Relaxed structures from a DFT study of Ni on In's site in In3AlAs4 (P-43m)

They can include metastable forms and reference structures, such as a clean host or a free molecule. Learned potentials proposed many of the starting structures, and made any amorphous part.

A periodic cell (Al6As24In17Ni, net moment 3 μB), relaxed in HSE06:
48
Lattice="-5.9727 -5.9727 5.9727 -5.9727 5.9727 5.9727 -5.9727 0 -11.9455" pbc="T T T"
In -8.903 0.044 -8.961
As -7.27 1.567 -7.532
As -10.484 -1.409 -7.419
Al -5.963 0.048 -6.012
In -8.911 2.981 -6.003
Al -11.943 -5.919 -5.928
In -9.004 -3 -5.942
Al -11.921 -0.038 -5.936
As -7.409 -1.407 -4.583
As -10.49 1.438 -4.554
As -4.545 1.448 -4.535
As -10.659 -4.39 -4.401
As -13.232 -1.56 -4.417
Ni -11.954 -2.974 -2.979
In -14.881 -0.052 -2.984
In -9 -0.052 -2.99
In -2.984 0.006 -2.987
In -11.942 2.988 -2.987
In -5.991 2.99 -2.97
As -10.659 -1.559 -1.557
As -16.479 -1.403 -1.391
As -4.543 -1.439 -1.443
As -13.393 1.44 -1.419
As -7.431 1.4 -1.439
As -10.509 4.545 -1.427
In -8.998 -2.984 -0.048
Al -11.964 -0.038 -0.037
Al -5.974 -0.002 -0.001
In -8.956 2.977 0.005
As -13.4 -1.407 1.45
As -7.418 -1.445 1.407
As -10.516 1.397 1.407
As -4.542 1.436 1.439
As -7.398 4.531 1.444
In -11.952 2.987 2.948
In -5.948 -2.984 2.969
In -8.957 -0.015 2.987
In -14.987 0.052 2.976
In -5.959 2.988 3.025
As -7.392 -4.527 4.535
As -13.374 1.434 4.531
As -10.497 -1.444 4.569
As -7.396 1.396 4.566
In -8.915 -2.986 6.016
Al -11.944 0 5.977
In -8.959 2.976 5.966
As -10.481 1.399 7.412
As -7.399 4.542 7.395

A periodic cell (Al6As24In17Ni, charge -1, net moment 2 μB), relaxed in HSE06:
48
Lattice="-5.9727 -5.9727 5.9727 -5.9727 5.9727 5.9727 -5.9727 0 -11.9455" pbc="T T T"
In -8.882 0.053 -8.931
As -7.248 1.569 -7.546
As -10.491 -1.402 -7.418
In -9.023 -3.021 -5.951
Al -6.022 0.048 -6.013
In -8.885 2.946 -6.025
Al -11.949 -0.046 -5.922
As -7.446 -1.414 -4.561
As -10.491 1.441 -4.559
As -10.653 -4.492 -4.502
As -4.56 1.435 -4.542
As -13.211 -1.566 -4.41
Ni -11.793 -2.985 -2.984
In -6.007 -2.964 -2.994
In -14.853 -0.068 -3.017
In -9.03 -0.044 -2.952
In -2.994 0.007 -2.993
In -11.943 2.983 -2.994
In -5.986 2.993 -2.973
As -10.665 -1.471 -1.468
As -16.455 -1.444 -1.436
As -4.549 -1.43 -1.429
As -13.392 1.442 -1.423
As -7.426 1.413 -1.434
As -10.531 4.55 -1.421
In -9.027 -2.947 -0.038
Al -17.898 -0.008 -0.018
Al -11.955 0.011 0.011
Al -5.975 0.009 0.011
In -8.968 2.988 0
As -13.398 -1.416 1.448
As -7.415 -1.442 1.422
As -4.515 1.428 1.429
As -7.4 4.534 1.438
As -10.523 1.443 1.45
In -15.004 0.036 2.949
In -5.947 -2.983 2.981
In -8.962 -0.007 2.995
In -5.951 2.969 2.996
As -7.4 -4.539 4.53
As -13.415 1.442 4.535
As -10.498 -1.445 4.571
As -7.392 1.407 4.56
In -8.882 -2.957 6.033
Al -11.955 0.01 5.965
In -8.963 2.972 5.971
As -10.492 1.399 7.414
As -7.403 4.539 7.388

A periodic cell (Al6As24In17Ni, charge -2, net moment 1 μB), relaxed in HSE06:
48
Lattice="-5.9727 -5.9727 5.9727 -5.9727 5.9727 5.9727 -5.9727 0 -11.9455" pbc="T T T"
In -8.866 0.043 -8.896
As -7.228 1.531 -7.509
As -10.497 -1.412 -7.412
Al -6.045 0.013 -5.985
In -8.866 2.92 -6.026
In -9.047 -3.052 -5.923
Al -11.966 -0.022 -5.942
As -10.494 1.443 -4.557
As -7.457 -1.441 -4.534
As -4.557 1.428 -4.545
As -10.683 -4.442 -4.436
As -13.192 -1.53 -4.442
Ni -11.94 -2.991 -2.989
In -6.014 -2.983 -2.983
In -14.831 -0.064 -3.04
In -2.985 0.018 -2.987
In -11.942 2.979 -2.986
In -5.985 2.993 -2.983
In -9.056 -0.065 -2.933
As -10.697 -1.53 -1.531
As -16.43 -1.439 -1.437
As -4.55 -1.427 -1.431
As -13.391 1.442 -1.416
As -7.422 1.411 -1.438
As -10.524 4.549 -1.416
In -9.054 -2.929 -0.064
Al -17.844 0.013 0.016
Al -11.923 -0.023 -0.028
Al -5.965 0.021 0.018
In -8.961 2.986 -0.002
As -13.389 -1.415 1.44
As -7.418 -1.441 1.413
As -10.526 1.439 1.44
As -4.484 1.43 1.434
As -7.393 4.544 1.433
In -15.02 0.042 2.922
In -5.955 -2.979 2.983
In -8.957 0.006 2.987
In -5.926 2.99 2.983
As -7.383 -4.546 4.544
As -13.429 1.429 4.54
As -7.387 1.44 4.533
As -10.497 -1.439 4.561
In -8.86 -2.929 6.034
Al -11.951 0.021 5.959
In -8.954 2.986 5.973
As -10.492 1.412 7.412
As -7.39 4.547 7.39

A periodic cell (Al6As24In17Ni, charge +3), relaxed in HSE06:
48
Lattice="-5.9727 -5.9727 5.9727 -5.9727 5.9727 5.9727 -5.9727 0 -11.9455" pbc="T T T"
In -8.894 0.067 -9.021
As -7.21 1.61 -7.542
In -9.007 -2.953 -5.976
Al -11.87 -0.017 -5.973
Al -5.916 0.036 -5.99
In -8.927 3.022 -5.976
As -7.413 -1.406 -4.589
As -10.493 1.431 -4.546
As -4.577 1.477 -4.515
As -10.749 -4.35 -4.394
As -13.13 -1.622 -4.407
Ni -11.963 -2.983 -2.978
In -14.91 -0.059 -2.961
In -8.994 -0.057 -3.009
In -2.998 -0.001 -2.991
In -11.951 2.991 -2.99
In -6.027 2.987 -2.932
As -10.783 -1.617 -1.564
As -16.502 -1.4 -1.379
As -4.554 -1.431 -1.448
As -13.41 1.439 -1.428
As -7.466 1.376 -1.422
As -10.527 4.531 -1.421
In -8.976 -3.03 -0.025
Al -12.039 -0.013 -0.001
Al -5.983 -0.011 -0.008
Al -0.084 0.036 0.017
In -8.951 2.976 0.025
As -7.434 -1.44 1.394
As -10.523 1.383 1.392
As -4.578 1.439 1.446
As -7.405 4.541 1.45
As -13.433 -1.388 1.487
In -5.932 -2.993 2.925
In -11.939 2.986 2.937
In -8.967 -0.022 2.982
In -15.018 0.073 3.046
In -5.994 2.988 3.031
As -7.39 -4.496 4.511
As -4.508 -1.395 4.488
As -13.358 1.442 4.525
As -10.504 -1.434 4.574
As -7.403 1.378 4.575
In -8.98 2.968 5.937
In -8.964 -3.03 5.99
Al -11.955 -0.009 5.981
As -10.463 1.371 7.389
As -7.414 4.525 7.392

A periodic cell (Al6As24In17Ni, charge -3), relaxed in HSE06:
48
Lattice="-5.9727 -5.9727 5.9727 -5.9727 5.9727 5.9727 -5.9727 0 -11.9455" pbc="T T T"
As -7.39 -1.406 -10.5
In -8.857 0.069 -8.842
As -7.158 1.61 -7.587
As -10.488 -1.411 -7.371
In -8.846 2.889 -6.052
Al -6.046 0.05 -6.018
Al -11.854 -5.925 -5.909
In -9.05 -3.081 -5.881
Al -11.977 -0.051 -5.889
As -4.539 1.435 -4.558
As -7.448 -1.417 -4.548
As -10.486 1.437 -4.548
As -13.148 -1.595 -4.357
As -10.734 -4.365 -4.346
Ni -11.929 -2.962 -2.982
In -6.009 -2.969 -2.996
In -14.817 -0.076 -3.048
In -2.977 0.034 -2.978
In -11.934 2.975 -2.977
In -9.054 -0.076 -2.909
As -10.722 -1.593 -1.598
As -16.421 -1.417 -1.405
As -4.542 -1.419 -1.423
As -13.384 1.436 -1.409
As -7.401 1.425 -1.438
As -10.509 4.571 -1.427
In -9.047 -2.897 -0.083
Al -11.895 -0.05 -0.063
Al -5.957 0.038 0.035
In -8.955 2.998 -0.009
As -13.383 -1.415 1.413
As -7.405 -1.43 1.427
As -10.515 1.438 1.432
As -7.387 4.55 1.442
As -4.478 1.44 1.456
In -15.011 0.068 2.884
In -11.946 -2.966 2.973
In -5.953 -2.965 3.018
In -8.95 0.018 2.997
In -5.917 3.004 3.015
As -13.42 1.439 4.536
As -7.387 -4.538 4.577
As -10.497 -1.43 4.567
As -7.382 1.438 4.561
Al -11.944 0.037 5.961
In -8.946 2.998 5.996
In -8.852 -2.896 6.071
As -10.498 1.427 7.43

A periodic cell (Al6As24In17Ni, charge +1), relaxed in HSE06:
48
Lattice="-5.9727 -5.9727 5.9727 -5.9727 5.9727 5.9727 -5.9727 0 -11.9455" pbc="T T T"
In -8.813 0.14 -9.006
As -10.421 -1.362 -7.489
As -7.193 1.707 -7.488
As -10.489 4.532 -7.386
In -8.98 -2.98 -6.029
Al -11.859 -0.064 -5.962
Al -5.943 0.082 -5.973
In -8.924 3 -5.94
As -7.435 -1.401 -4.595
As -10.744 -4.343 -4.55
As -10.5 1.419 -4.53
As -4.564 1.466 -4.486
As -13.11 -1.685 -4.434
Ni -11.818 -3.026 -2.982
In -5.987 -2.971 -3.014
In -14.81 -0.141 -2.988
In -9.072 -0.131 -2.979
In -2.991 -0.016 -2.997
In -11.947 3.002 -2.989
In -6.037 2.995 -2.928
As -10.818 -1.606 -1.452
As -4.543 -1.444 -1.433
As -13.377 1.418 -1.438
As -7.487 1.353 -1.442
As -10.541 4.569 -1.416
In -9.006 -2.988 0.005
Al -5.979 -0.009 -0.009
In -8.964 2.982 -0.005
Al -12.022 -0.011 0.055
As -7.419 -1.428 1.417
As -10.521 1.414 1.422
As -4.539 1.44 1.418
As -7.398 4.518 1.439
As -13.465 -1.365 1.528
In -5.911 -2.977 2.93
In -8.962 -0.003 3.001
In -15.076 0.141 3.008
In -5.968 2.959 3.015
As -7.385 -4.52 4.472
As -13.393 1.458 4.545
As -10.5 -1.442 4.576
As -7.386 1.372 4.599
Al -5.991 -5.945 5.909
In -8.901 -3.014 5.977
Al -11.946 0 5.984
In -8.961 2.97 5.98
As -10.433 1.349 7.428
As -7.377 4.561 7.375

A periodic cell (Al6As24In17Ni, charge +2, net moment 1 μB), relaxed in DD-RSH-CAM:
48
Lattice="-5.9727 -5.9727 5.9727 -5.9727 5.9727 5.9727 -5.9727 0 -11.9455" pbc="T T T"
In -8.895 0.037 -8.997
As -7.295 1.525 -7.487
As -10.479 -1.39 -7.414
As -10.497 4.532 -7.397
In -8.995 -3.031 -5.967
Al -11.933 -0.034 -5.954
Al -5.97 0.031 -5.996
In -8.908 2.949 -5.991
As -7.427 -1.407 -4.577
As -10.654 -4.487 -4.525
As -13.267 -1.529 -4.485
As -10.513 1.43 -4.547
As -4.559 1.443 -4.532
Ni -11.822 -2.96 -2.98
In -5.982 -2.966 -2.982
In -14.877 -0.069 -3.002
In -8.992 -0.042 -2.981
In -2.986 -0.002 -2.994
In -11.948 2.976 -2.986
In -6 2.982 -2.974
As -10.631 -1.436 -1.394
As -4.539 -1.412 -1.419
As -13.389 1.435 -1.431
As -7.425 1.399 -1.42
As -10.526 4.555 -1.427
In -8.974 -2.985 0.004
Al -11.983 0.033 0.038
Al -5.967 -0.002 0.007
In -8.96 2.973 0.003
As -7.398 -1.417 1.431
As -10.525 1.446 1.446
As -4.539 1.437 1.42
As -7.399 4.544 1.43
As -13.408 -1.399 1.454
In -5.935 -2.992 2.971
In -14.994 0.047 2.977
In -8.966 -0.007 2.992
In -5.965 2.964 2.992
As -7.38 -4.534 4.527
As -13.391 1.447 4.538
As -10.52 -1.426 4.562
As -7.39 1.408 4.564
Al -5.965 5.96 5.947
In -8.926 -2.999 5.975
Al -11.959 0.006 5.972
In -8.971 2.956 5.968
As -10.493 1.391 7.409
As -7.387 4.54 7.378

A periodic cell (Al6As24In17Ni, charge +1), relaxed in DD-RSH-CAM:
48
Lattice="-5.9727 -5.9727 5.9727 -5.9727 5.9727 5.9727 -5.9727 0 -11.9455" pbc="T T T"
In -8.92 -0.002 -8.994
As -7.37 1.424 -7.399
Al -11.901 -5.939 -5.961
Al -11.923 -0.006 -5.965
Al -5.929 -0.007 -5.964
In -8.926 2.988 -5.971
In -9 -2.998 -5.948
As -7.409 -1.421 -4.557
As -13.348 4.546 -4.568
As -10.636 -4.441 -4.455
As -13.241 -1.491 -4.468
As -10.516 1.44 -4.534
As -4.542 1.452 -4.537
In -14.874 -0.032 -3.014
In -8.987 -0.038 -2.989
In -2.976 0.01 -2.989
In -11.954 2.992 -2.965
In -5.984 2.987 -2.968
Ni -12.008 -3.038 -2.945
As -10.662 -1.486 -1.523
As -16.458 -1.41 -1.418
As -4.545 -1.415 -1.435
As -13.404 1.448 -1.409
As -7.428 1.405 -1.437
As -10.492 4.549 -1.431
In -8.998 -2.971 -0.054
Al -11.958 0 -0.021
Al -5.974 0.004 -0.007
In -8.945 2.979 0.01
As -13.375 -1.407 1.445
As -7.422 -1.422 1.397
As -10.521 1.423 1.415
As -4.54 1.433 1.43
As -7.384 4.543 1.441
In -5.969 -2.989 2.948
In -14.974 0.05 2.95
In -8.963 -0.003 2.983
In -11.948 2.978 2.982
In -5.95 2.983 3.015
As -7.376 -4.539 4.541
As -4.538 -1.421 4.525
As -13.382 1.433 4.542
As -7.389 1.408 4.548
As -10.494 -1.431 4.571
In -8.956 2.98 5.95
In -8.904 -2.993 6.002
Al -11.942 0.003 5.977
As -10.487 1.42 7.397

A periodic cell (Al6As24In17Ni, charge -1, net moment 2 μB), relaxed in DD-RSH-CAM:
48
Lattice="-5.9727 -5.9727 5.9727 -5.9727 5.9727 5.9727 -5.9727 0 -11.9455" pbc="T T T"
In -8.901 0.04 -8.925
As -7.283 1.526 -7.505
As -10.5 -1.411 -7.405
In -9.005 -3.024 -5.954
Al -6.022 0.033 -6.001
In -8.904 2.943 -6.016
Al -11.959 -0.031 -5.936
As -7.436 -1.419 -4.555
As -10.5 1.433 -4.555
As -10.614 -4.513 -4.516
As -13.248 -1.525 -4.453
As -4.556 1.43 -4.549
Ni -11.829 -2.984 -2.985
In -6.006 -2.97 -2.988
In -14.868 -0.054 -3.022
In -9.013 -0.035 -2.952
In -2.993 0.006 -2.99
In -11.94 2.985 -2.995
In -5.978 2.991 -2.98
As -10.622 -1.454 -1.45
As -16.461 -1.438 -1.437
As -4.553 -1.426 -1.425
As -13.383 1.436 -1.429
As -7.416 1.421 -1.432
As -10.529 4.554 -1.422
In -9.009 -2.951 -0.029
Al -17.897 -0.008 -0.014
Al -11.951 0.008 0.008
Al -5.976 0.011 0.011
In -8.969 2.988 0.001
As -13.39 -1.425 1.438
As -7.406 -1.439 1.425
As -1.43 -1.426 1.419
As -10.528 1.44 1.448
As -4.517 1.425 1.425
As -7.398 4.54 1.433
In -5.952 -2.985 2.989
In -14.984 0.025 2.95
In -8.961 -0.004 2.992
In -5.949 2.976 2.988
As -7.4 -4.543 4.539
As -13.407 1.432 4.543
As -7.39 1.418 4.549
As -10.506 -1.437 4.565
In -8.899 -2.953 6.02
Al -11.952 0.01 5.968
In -8.96 2.977 5.971
As -10.501 1.409 7.41

A periodic cell (Al6As24In17Ni, charge -2, net moment 1 μB), relaxed in DD-RSH-CAM:
48
Lattice="-5.9727 -5.9727 5.9727 -5.9727 5.9727 5.9727 -5.9727 0 -11.9455" pbc="T T T"
In -8.877 0.038 -8.893
As -7.245 1.513 -7.492
As -10.502 -1.416 -7.404
Al -6.043 0.009 -5.981
In -8.877 2.918 -6.024
In -9.036 -3.055 -5.925
Al -11.968 -0.018 -5.947
As -10.5 1.438 -4.555
As -13.362 4.553 -4.553
As -10.667 -4.459 -4.453
As -13.208 -1.513 -4.46
As -7.451 -1.439 -4.534
As -4.555 1.425 -4.55
Ni -11.94 -2.996 -2.988
In -6.014 -2.984 -2.978
In -14.839 -0.06 -3.042
In -2.985 0.015 -2.987
In -11.942 2.981 -2.986
In -5.982 2.992 -2.987
In -9.047 -0.06 -2.932
As -10.679 -1.512 -1.513
As -16.436 -1.436 -1.437
As -4.554 -1.423 -1.427
As -13.386 1.438 -1.418
As -7.417 1.414 -1.436
As -10.524 4.555 -1.418
In -9.044 -2.927 -0.06
Al -17.845 0.009 0.012
Al -11.92 -0.019 -0.024
Al -5.968 0.021 0.017
In -8.963 2.988 -0.002
As -13.385 -1.419 1.432
As -7.413 -1.438 1.415
As -10.529 1.441 1.441
As -4.49 1.425 1.428
As -7.389 4.547 1.429
In -15.009 0.038 2.919
In -5.958 -2.981 2.988
In -8.957 0.007 2.987
In -5.925 2.99 2.979
As -7.386 -4.549 4.549
As -13.423 1.423 4.545
As -7.384 1.441 4.532
As -10.503 -1.436 4.56
In -8.87 -2.928 6.029
Al -11.948 0.021 5.96
In -8.952 2.988 5.973
As -10.497 1.415 7.41

A periodic cell (Al6As24In17Ni, charge +3), relaxed in DD-RSH-CAM:
48
Lattice="-5.9727 -5.9727 5.9727 -5.9727 5.9727 5.9727 -5.9727 0 -11.9455" pbc="T T T"
In -8.85 0.105 -8.985
As -7.265 1.585 -7.439
In -9.006 -2.977 -6.008
Al -11.903 -0.015 -5.989
Al -5.985 0.015 -5.973
In -8.933 3.002 -5.945
As -10.699 -4.384 -4.514
As -13.184 -1.582 -4.542
As -7.44 -1.419 -4.547
As -10.52 1.434 -4.541
As -4.597 1.448 -4.505
Ni -11.951 -2.98 -2.984
In -5.99 -2.991 -2.999
In -14.848 -0.087 -3.005
In -9.045 -0.08 -2.97
In -3.003 -0.02 -2.989
In -11.95 2.994 -2.988
In -6.063 2.979 -2.963
As -10.731 -1.565 -1.42
As -16.479 -1.41 -1.43
As -4.55 -1.435 -1.426
As -13.386 1.443 -1.433
As -7.456 1.355 -1.407
As -10.538 4.561 -1.408
In -8.985 -3.016 0.008
Al -12.001 0.009 0.023
Al -5.967 -0.019 0.003
Al -0.019 0.009 -0.011
In -8.959 2.969 0.007
As -7.407 -1.437 1.416
As -1.425 -1.421 1.411
As -10.529 1.423 1.423
As -4.553 1.428 1.415
As -7.407 4.543 1.435
As -13.442 -1.35 1.49
In -5.9 -3.011 2.951
In -8.967 -0.026 2.981
In -15.063 0.118 3.006
In -5.969 2.969 3.001
As -7.377 -4.523 4.503
As -4.501 -1.362 4.473
As -10.532 -1.432 4.555
As -13.386 1.432 4.558
As -7.396 1.408 4.557
In -8.963 -3.02 5.956
Al -11.966 -0.013 5.972
In -8.967 2.962 5.96
As -10.469 1.351 7.38

A periodic cell (Al6As24In17Ni, charge -3), relaxed in DD-RSH-CAM:
48
Lattice="-5.9727 -5.9727 5.9727 -5.9727 5.9727 5.9727 -5.9727 0 -11.9455" pbc="T T T"
As -7.388 -1.401 -10.502
In -8.852 0.073 -8.838
As -7.143 1.606 -7.585
As -10.486 -1.408 -7.367
In -8.841 2.883 -6.057
Al -6.049 0.046 -6.015
Al -11.851 -5.929 -5.912
In -9.055 -3.086 -5.876
Al -11.976 -0.047 -5.892
As -10.485 1.437 -4.553
As -4.54 1.432 -4.564
As -7.45 -1.417 -4.549
As -13.135 -1.591 -4.361
As -10.749 -4.369 -4.348
In -14.812 -0.078 -3.052
Ni -11.929 -2.961 -2.981
In -6.01 -2.969 -2.994
In -2.977 0.034 -2.977
In -11.934 2.974 -2.978
In -9.059 -0.078 -2.906
As -10.736 -1.589 -1.594
As -16.419 -1.417 -1.405
As -4.545 -1.417 -1.419
As -13.384 1.436 -1.404
As -7.398 1.421 -1.438
As -10.511 4.575 -1.425
In -9.051 -2.892 -0.086
Al -11.895 -0.047 -0.06
Al -5.956 0.038 0.036
In -8.955 2.997 -0.01
As -13.385 -1.412 1.41
As -7.402 -1.43 1.423
As -10.518 1.438 1.432
As -7.385 4.552 1.439
As -4.477 1.437 1.453
In -15.015 0.071 2.88
In -11.947 -2.965 2.97
In -5.953 -2.964 3.021
In -8.95 0.017 2.997
In -5.915 3.004 3.013
As -13.422 1.435 4.538
As -7.386 -4.542 4.583
As -10.5 -1.43 4.571
As -7.379 1.438 4.561
Al -11.945 0.037 5.961
In -8.946 2.998 5.998
In -8.848 -2.892 6.074
As -10.501 1.423 7.43

A periodic cell (Al6As24In17Ni, charge +1), relaxed in DD-RSH-CAM:
48
Lattice="-5.9727 -5.9727 5.9727 -5.9727 5.9727 5.9727 -5.9727 0 -11.9455" pbc="T T T"
In -8.836 0.104 -8.963
As -7.258 1.623 -7.491
In -8.985 -2.978 -6.019
Al -11.905 -0.045 -5.963
Al -5.977 0.06 -5.983
In -8.923 2.993 -5.97
As -10.674 -4.436 -4.57
As -7.438 -1.407 -4.56
As -13.2 -1.601 -4.481
As -10.513 1.438 -4.547
As -4.578 1.444 -4.511
Ni -11.783 -2.993 -2.978
In -5.994 -2.979 -2.982
In -14.815 -0.097 -3
In -9.058 -0.067 -2.98
In -2.996 -0.013 -3.001
In -11.946 3.011 -2.99
In -6.032 2.98 -2.953
As -10.72 -1.497 -1.402
As -16.457 -1.438 -1.44
As -4.545 -1.437 -1.422
As -13.37 1.435 -1.429
As -7.458 1.367 -1.413
As -10.542 4.578 -1.418
In -9 -2.975 0.009
Al -5.985 -0.031 0.006
In -8.969 2.99 0.001
Al -11.974 0.034 0.062
As -7.412 -1.443 1.433
As -1.412 -1.406 1.399
As -4.544 1.412 1.406
As -7.394 4.522 1.438
As -13.419 -1.381 1.491
As -10.518 1.443 1.454
In -5.915 -2.993 2.952
In -8.959 -0.009 3.007
In -15.049 0.099 2.966
In -5.962 2.951 2.993
As -7.379 -4.542 4.49
As -4.489 -1.37 4.478
As -10.514 -1.455 4.577
As -13.402 1.436 4.561
As -7.384 1.392 4.581
In -8.912 -3.028 5.978
Al -11.953 -0.01 5.981
In -8.955 2.968 5.979
As -10.46 1.359 7.406
Al -11.944 -0.003 11.881

A periodic cell (Al6As24In17Ni, net moment 1 μB), relaxed in DD-RSH-CAM:
48
Lattice="-5.9727 -5.9727 5.9727 -5.9727 5.9727 5.9727 -5.9727 0 -11.9455" pbc="T T T"
In -8.908 0.027 -8.936
As -7.289 1.508 -7.491
As -10.499 -1.408 -7.404
Al -11.954 -0.022 -5.954
Al -5.999 0.017 -6.007
In -8.91 2.938 -6.015
Al -11.924 -5.95 -5.941
In -9.013 -3.039 -5.942
As -7.423 -1.426 -4.578
As -10.51 1.434 -4.56
As -10.633 -4.459 -4.452
As -13.276 -1.494 -4.478
As -4.561 1.42 -4.54
In -5.991 -2.972 -2.996
Ni -11.914 -2.938 -2.959
In -14.895 -0.044 -3.017
In -8.979 -0.02 -3
In -2.984 -0.004 -2.987
In -11.942 2.982 -2.985
As -16.471 -1.411 -1.406
As -10.551 -1.441 -1.435
As -4.55 -1.423 -1.426
As -13.394 1.434 -1.43
As -7.407 1.422 -1.442
As -10.514 4.546 -1.424
In -8.978 -3.02 -0.016
Al -11.972 0.001 -0.004
Al -5.977 0.006 0.003
In -8.957 2.981 -0.006
As -13.396 -1.422 1.428
As -7.41 -1.442 1.418
As -10.525 1.432 1.426
As -4.542 1.423 1.44
As -7.39 4.538 1.43
In -14.989 0.023 2.943
In -11.946 -2.972 2.988
In -5.947 -2.986 2.991
In -8.96 -0.004 2.983
In -5.949 2.994 3.01
As -7.389 -4.544 4.541
As -13.383 1.415 4.523
As -7.394 1.42 4.543
As -10.495 -1.432 4.564
In -8.924 -2.994 6.007
Al -11.944 0.002 5.967
In -8.961 2.976 5.967
As -10.507 1.414 7.403
As -7.398 4.544 7.398

A periodic cell (Al6As24In17Ni, charge +1, atomic moments summing to 1.5 μB), relaxed in r2SCAN+rVV10:
48
Lattice="-5.9727 -5.9727 5.9727 -5.9727 5.9727 5.9727 -5.9727 0 -11.9455" pbc="T T T"
In -8.871 0.051 -8.959
As -7.198 1.592 -7.536
As -10.488 -1.388 -7.427
Al -11.908 -0.01 -5.954
Al -5.961 0.034 -5.996
In -8.89 2.985 -6
Al -11.952 -5.937 -5.942
In -9.025 -2.988 -5.948
As -7.426 -1.408 -4.58
As -10.482 1.442 -4.564
As -4.555 1.443 -4.532
As -10.713 -4.382 -4.399
As -13.151 -1.556 -4.398
Ni -11.953 -2.984 -2.983
In -14.868 -0.057 -2.978
In -9.022 -0.056 -2.996
In -2.981 0.003 -2.989
In -11.94 2.988 -2.987
In -5.988 2.992 -2.956
As -10.745 -1.558 -1.571
As -16.468 -1.407 -1.391
As -4.546 -1.434 -1.441
As -13.4 1.447 -1.416
As -7.435 1.389 -1.439
As -10.515 4.536 -1.41
In -9.027 -2.996 -0.061
Al -11.992 -0.015 -0.016
Al -5.972 -0.005 -0.001
In -8.944 2.968 0.01
As -7.427 -1.452 1.391
As -10.519 1.397 1.41
As -4.529 1.434 1.441
As -7.391 4.534 1.441
As -13.4 -1.395 1.467
In -5.939 -2.983 2.958
In -15.016 0.045 2.99
In -8.955 -0.019 2.98
In -11.955 2.985 2.953
In -5.956 2.986 3.017
As -7.38 -4.529 4.533
As -13.383 1.432 4.528
As -10.484 -1.442 4.579
As -7.397 1.399 4.557
In -8.889 -2.993 6.025
Al -11.944 -0.006 5.975
In -8.967 2.97 5.961
As -10.477 1.385 7.407
As -7.399 4.538 7.388
